Relaxed structures from a DFT study of Si2H6 adsorbed on amorphous SiO2 with 4.1 OH per nm²

They can include metastable forms and reference structures, such as a clean host or a free molecule. Learned potentials proposed many of the starting structures, and made any amorphous part.

A slab (H18O60Si31), relaxed in r2SCAN+rVV10 with the first 34 atoms held:
109
Lattice="12.0481 0 0 -0.1842 12.0409 0 0 0 32" pbc="T T F"
H 6.495 8.504 5
H 1.397 2.37 5.221
H 5.891 4.253 5.189
H 11.44 11.547 5.236
O 0.269 11.591 5.618
O 0.771 2.226 5.933
O 8.161 3.645 6.092
H 10.633 4.226 6.212
Si 6.606 3.958 6.436
Si 6.571 8.685 6.449
Si 0.771 0.764 6.654
O 7.192 10.182 6.744
H 2.94 4.14 6.884
Si 9.444 3.98 7.027
O 5.941 2.668 7.147
O 7.549 7.546 7.092
O 5.076 8.57 7.086
O 2.237 0.405 7.21
O 6.488 5.182 7.481
O 9.145 0.083 7.704
O 11.695 0.874 7.784
O 9.067 5.368 7.81
O 3.884 10.753 7.875
O 9.703 2.679 7.951
Si 7.654 6.183 7.968
Si 7.948 10.878 8
Si 3.326 0.06 8.346
Si 10.2 1.178 8.301
Si 4.285 9.267 8.312
O 8.806 9.659 8.647
O 2.967 8.441 8.835
O 6.863 11.426 9.101
O 5.329 9.28 9.562
O 2.308 11.819 9.685
Si 3.013 4.291 8.328
O 2.997 5.887 8.462
O 4.471 1.165 8.66
Si 5.366 2.516 8.669
O 4.384 3.749 8.987
O 1.806 3.575 9.143
O 7.32 6.417 9.536
Si 2.846 7.02 9.57
O 6.528 2.627 9.81
O 10.352 1.096 9.902
Si 9.196 9.472 10.216
O 1.401 6.795 10.278
O 10.682 9.991 10.505
O 11.73 3.28 10.55
O 4.133 7.026 10.57
Si 1.299 3.303 10.66
O 8.998 7.959 10.714
Si 7.106 11.491 10.705
O 9.043 3.181 10.778
Si 10.453 2.364 10.914
Si 4.959 8.397 10.909
O 7.964 0.863 11.033
Si 7.609 2.436 11.01
Si 7.654 7.08 10.965
Si 2.011 0.276 11.143
O 8.179 10.362 11.104
O 1.946 1.91 11.217
O 0.337 11.774 11.376
O 6.405 7.994 11.49
O 1.707 4.573 11.621
Si 1.179 6.116 11.739
O 5.864 11.324 11.727
O 3.965 9.251 11.849
Si 11.43 10.566 11.817
O 7.94 6.048 12.169
O 2.768 11.618 12.269
O 10.73 1.827 12.403
O 11.719 6.127 12.352
O 0.23 9.303 12.367
O 7.131 2.757 12.523
O 1.969 7.162 12.714
O 10.374 11.216 12.889
H 4.715 5.633 13.048
Si 3.372 10.271 12.958
Si 1.177 8.443 13.37
Si 5.953 11.277 13.379
Si 10.31 0.698 13.472
H 8.016 10.417 13.486
Si 8.244 6.46 13.727
O 9.708 7.19 13.746
O 8.749 0.927 13.803
Si 11.196 6.597 13.84
Si 7.391 1.847 13.873
O 2.285 9.491 13.884
O 7.138 10.263 13.855
O 4.576 10.67 13.938
O 6.228 0.728 13.953
H 3.096 2.574 14.019
H 7.044 8.348 14.128
H 1.452 4.262 14.407
O 7.117 7.408 14.36
O 0.158 7.744 14.426
Si 4.407 5.477 14.492
O 8.36 5.112 14.63
O 11.261 0.959 14.754
Si 2.811 3.794 14.814
O 11.091 5.317 14.844
H 11.849 4.725 14.931
H 9.271 4.934 14.921
H 3.915 6.762 15.046
H 7.559 3.695 15.066
O 7.325 2.752 15.183
H 5.623 5.057 15.223
H 11.154 0.421 15.539
H 2.715 3.428 16.251

A slab (H18O60Si31), relaxed in r2SCAN+rVV10 with the first 34 atoms held:
109
Lattice="12.0481 0 0 -0.1842 12.0409 0 0 0 32" pbc="T T F"
H 6.495 8.504 5
H 1.397 2.37 5.221
H 5.891 4.253 5.189
H 11.44 11.547 5.236
O 0.269 11.591 5.618
O 0.771 2.226 5.933
O 8.161 3.645 6.092
H 10.633 4.226 6.212
Si 6.606 3.958 6.436
Si 6.571 8.685 6.449
Si 0.771 0.764 6.654
O 7.192 10.182 6.744
H 2.94 4.14 6.884
Si 9.444 3.98 7.027
O 5.941 2.668 7.147
O 7.549 7.546 7.092
O 5.076 8.57 7.086
O 2.237 0.405 7.21
O 6.488 5.182 7.481
O 9.145 0.083 7.704
O 11.695 0.874 7.784
O 9.067 5.368 7.81
O 3.884 10.753 7.875
O 9.703 2.679 7.951
Si 7.654 6.183 7.968
Si 7.948 10.878 8
Si 3.326 0.06 8.346
Si 10.2 1.178 8.301
Si 4.285 9.267 8.312
O 8.806 9.659 8.647
O 2.967 8.441 8.835
O 6.863 11.426 9.101
O 5.329 9.28 9.562
O 2.308 11.819 9.685
Si 3.01 4.29 8.33
O 2.997 5.886 8.463
O 4.471 1.165 8.66
Si 5.366 2.516 8.669
O 4.382 3.747 8.988
O 1.803 3.578 9.148
O 7.32 6.417 9.536
Si 2.846 7.02 9.571
O 6.531 2.628 9.807
O 10.349 1.091 9.902
Si 9.199 9.471 10.214
O 1.402 6.795 10.28
O 10.688 9.985 10.497
O 11.731 3.268 10.563
O 4.134 7.026 10.57
Si 1.299 3.302 10.665
O 8.998 7.958 10.713
Si 7.107 11.489 10.705
O 9.046 3.175 10.787
Si 10.453 2.351 10.924
Si 4.959 8.398 10.909
O 7.957 0.863 11.04
Si 7.607 2.437 11.01
Si 7.653 7.082 10.964
Si 2.016 0.277 11.144
O 8.185 10.364 11.102
O 1.954 1.911 11.22
O 0.341 11.775 11.371
O 6.405 7.997 11.489
O 1.703 4.573 11.627
Si 1.177 6.118 11.741
O 5.866 11.316 11.728
O 3.965 9.251 11.849
Si 11.435 10.563 11.808
O 7.936 6.049 12.169
O 2.771 11.618 12.27
O 10.724 1.806 12.412
O 11.716 6.132 12.351
O 0.239 9.302 12.357
O 7.121 2.766 12.52
O 1.969 7.161 12.719
O 10.377 11.212 12.873
H 4.7 5.662 13.046
Si 3.373 10.271 12.959
Si 1.179 8.447 13.37
Si 5.954 11.278 13.38
Si 10.296 0.672 13.482
H 8.026 10.431 13.523
Si 8.239 6.468 13.724
O 9.704 7.194 13.743
O 8.742 0.945 13.813
Si 11.193 6.608 13.837
O 6.22 0.734 13.946
Si 7.378 1.856 13.869
O 2.288 9.491 13.886
O 7.139 10.271 13.866
O 4.578 10.668 13.939
H 3.101 2.591 14.031
H 7.048 8.361 14.134
H 1.452 4.272 14.432
O 7.112 7.418 14.356
O 0.156 7.75 14.423
Si 4.405 5.504 14.491
O 8.355 5.121 14.631
O 11.21 0.776 14.811
Si 2.82 3.813 14.827
O 11.096 5.327 14.845
H 9.265 4.953 14.93
H 11.886 4.784 14.963
H 7.546 3.707 15.058
H 3.915 6.785 15.056
O 7.322 2.762 15.18
H 5.627 5.081 15.212
H 10.864 1.253 15.567
H 2.736 3.448 16.264

A slab (H18O60Si31), relaxed in r2SCAN+rVV10 with the first 34 atoms held:
109
Lattice="12.0481 0 0 -0.1842 12.0409 0 0 0 32" pbc="T T F"
H 6.495 8.504 5
H 1.397 2.37 5.221
H 5.891 4.253 5.189
H 11.44 11.547 5.236
O 0.269 11.591 5.618
O 0.771 2.226 5.933
O 8.161 3.645 6.092
H 10.633 4.226 6.212
Si 6.606 3.958 6.436
Si 6.571 8.685 6.449
Si 0.771 0.764 6.654
O 7.192 10.182 6.744
H 2.94 4.14 6.884
Si 9.444 3.98 7.027
O 5.941 2.668 7.147
O 7.549 7.546 7.092
O 5.076 8.57 7.086
O 2.237 0.405 7.21
O 6.488 5.182 7.481
O 9.145 0.083 7.704
O 11.695 0.874 7.784
O 9.067 5.368 7.81
O 3.884 10.753 7.875
O 9.703 2.679 7.951
Si 7.654 6.183 7.968
Si 7.948 10.878 8
Si 3.326 0.06 8.346
Si 10.2 1.178 8.301
Si 4.285 9.267 8.312
O 8.806 9.659 8.647
O 2.967 8.441 8.835
O 6.863 11.426 9.101
O 5.329 9.28 9.562
O 2.308 11.819 9.685
Si 3.008 4.289 8.329
O 3 5.884 8.463
O 4.473 1.164 8.662
Si 5.366 2.517 8.671
O 4.377 3.745 8.988
O 1.797 3.573 9.142
O 7.322 6.417 9.537
Si 2.848 7.02 9.569
O 6.526 2.64 9.815
O 10.353 1.088 9.902
Si 9.195 9.473 10.216
O 1.398 6.799 10.268
O 10.686 9.987 10.491
O 11.729 3.26 10.575
O 4.131 7.027 10.575
Si 1.297 3.302 10.66
O 8.997 7.96 10.716
Si 7.106 11.493 10.706
O 9.051 3.177 10.783
Si 10.45 2.343 10.928
Si 4.959 8.399 10.91
O 7.962 0.869 11.017
Si 7.612 2.44 11.009
Si 7.653 7.081 10.966
Si 2.012 0.277 11.141
O 8.183 10.367 11.105
O 1.952 1.913 11.224
O 0.336 11.778 11.359
O 6.405 7.996 11.488
O 1.701 4.578 11.614
Si 1.175 6.123 11.728
O 5.868 11.339 11.737
Si 11.447 10.554 11.796
O 3.972 9.255 11.854
O 7.933 6.05 12.174
O 11.71 6.129 12.329
O 0.256 9.294 12.33
O 2.763 11.614 12.264
O 10.708 1.79 12.418
O 7.152 2.755 12.531
H 4.254 3.348 12.532
O 1.966 7.159 12.709
O 10.409 11.189 12.885
Si 3.365 10.27 12.959
Si 1.175 8.44 13.362
Si 5.936 11.297 13.391
Si 10.286 0.644 13.477
H 8.004 10.463 13.591
Si 8.229 6.472 13.731
O 8.711 0.836 13.757
Si 11.19 6.592 13.82
O 9.701 7.185 13.751
Si 7.408 1.827 13.866
Si 3.901 3.821 13.893
H 3.667 5.286 13.861
O 2.281 9.486 13.884
O 7.105 10.276 13.886
O 4.557 10.691 13.943
O 6.2 0.756 13.964
H 0.775 3.258 13.972
H 7.02 8.356 14.129
H 2.034 1.26 14.396
O 7.103 7.418 14.36
O 0.143 7.745 14.406
O 8.335 5.129 14.646
Si 1.987 2.717 14.663
H 11.767 4.584 14.698
O 11.143 0.818 14.838
H 5.021 3.534 14.82
O 11.116 5.29 14.802
H 9.25 4.951 14.925
H 7.621 3.675 15.063
O 7.501 2.711 15.189
H 10.681 1.118 15.623
H 1.778 2.94 16.117

A slab (H18O60Si31), relaxed in r2SCAN+rVV10 with the first 34 atoms held:
109
Lattice="12.0481 0 0 -0.1842 12.0409 0 0 0 32" pbc="T T F"
H 6.495 8.504 5
H 1.397 2.37 5.221
H 5.891 4.253 5.189
H 11.44 11.547 5.236
O 0.269 11.591 5.618
O 0.771 2.226 5.933
O 8.161 3.645 6.092
H 10.633 4.226 6.212
Si 6.606 3.958 6.436
Si 6.571 8.685 6.449
Si 0.771 0.764 6.654
O 7.192 10.182 6.744
H 2.94 4.14 6.884
Si 9.444 3.98 7.027
O 5.941 2.668 7.147
O 7.549 7.546 7.092
O 5.076 8.57 7.086
O 2.237 0.405 7.21
O 6.488 5.182 7.481
O 9.145 0.083 7.704
O 11.695 0.874 7.784
O 9.067 5.368 7.81
O 3.884 10.753 7.875
O 9.703 2.679 7.951
Si 7.654 6.183 7.968
Si 7.948 10.878 8
Si 3.326 0.06 8.346
Si 10.2 1.178 8.301
Si 4.285 9.267 8.312
O 8.806 9.659 8.647
O 2.967 8.441 8.835
O 6.863 11.426 9.101
O 5.329 9.28 9.562
O 2.308 11.819 9.685
Si 3.01 4.289 8.329
O 2.996 5.884 8.469
O 4.471 1.165 8.662
Si 5.367 2.517 8.672
O 4.38 3.746 8.988
O 1.8 3.57 9.14
O 7.321 6.417 9.536
Si 2.845 7.022 9.573
O 6.524 2.635 9.82
O 10.354 1.088 9.901
Si 9.194 9.471 10.215
O 1.396 6.803 10.274
O 10.686 9.987 10.488
O 11.726 3.267 10.564
O 4.128 7.029 10.578
Si 1.292 3.304 10.656
O 8.998 7.958 10.714
Si 7.108 11.491 10.707
O 9.049 3.177 10.776
Si 10.45 2.347 10.923
Si 4.959 8.401 10.911
O 7.964 0.866 11.021
Si 7.613 2.438 11.013
Si 7.653 7.081 10.967
Si 2.011 0.28 11.138
O 8.184 10.365 11.104
O 1.943 1.915 11.225
O 0.337 11.778 11.363
O 6.404 7.996 11.488
O 1.697 4.579 11.611
Si 1.173 6.125 11.734
O 5.87 11.332 11.738
O 3.968 9.26 11.849
Si 11.443 10.553 11.794
O 7.933 6.05 12.173
O 11.713 6.13 12.344
O 0.26 9.295 12.324
O 2.761 11.626 12.27
O 10.717 1.795 12.41
O 7.164 2.755 12.536
H 4.254 3.249 12.46
O 1.968 7.16 12.714
O 10.415 11.188 12.892
Si 3.369 10.277 12.956
Si 1.178 8.444 13.36
Si 5.947 11.296 13.392
Si 10.306 0.655 13.483
H 3.756 5.28 13.693
Si 8.231 6.474 13.731
O 9.7 7.197 13.746
H 8.02 10.491 13.662
O 8.74 0.86 13.777
Si 3.958 3.814 13.797
Si 11.187 6.604 13.831
Si 7.424 1.833 13.88
O 2.279 9.498 13.881
O 7.11 10.272 13.89
O 4.562 10.694 13.94
O 6.222 0.752 13.961
H 0.802 3.313 13.99
H 7.029 8.36 14.133
O 7.102 7.419 14.356
O 0.143 7.76 14.407
H 2.03 1.348 14.542
O 8.341 5.131 14.643
Si 2.031 2.831 14.688
H 5.075 3.539 14.727
H 11.75 4.609 14.769
O 11.102 5.321 14.831
O 11.1 0.87 14.872
H 9.25 4.961 14.944
H 12.006 0.566 14.956
H 7.618 3.682 15.074
O 7.455 2.725 15.197
H 1.861 3.153 16.128
